Relaxed crystal structures

InSb3Se6 (P21/m), relaxed in r2SCAN+rVV10:
{"group": "P2_1/m", "cell": {"a": 10.925, "b": 3.909, "c": 13.142, "beta": 98.48}, "sites": [["In", "2e", 0.1727, 0.25, 0.0388], ["Sb", "2e", 0.3456, 0.25, 0.4049], ["Sb", "2e", 0.5488, 0.25, 0.162], ["Sb", "2e", 0.9841, 0.25, 0.7251], ["Se", "2e", 0.099, 0.25, 0.4167], ["Se", "2e", 0.3081, 0.25, 0.7533], ["Se", "2e", 0.6421, 0.25, 0.4574], ["Se", "2e", 0.6356, 0.25, 0.9872], ["Se", "2e", 0.7732, 0.25, 0.7954], ["Se", "2e", 0.9435, 0.25, 0.1012]]}
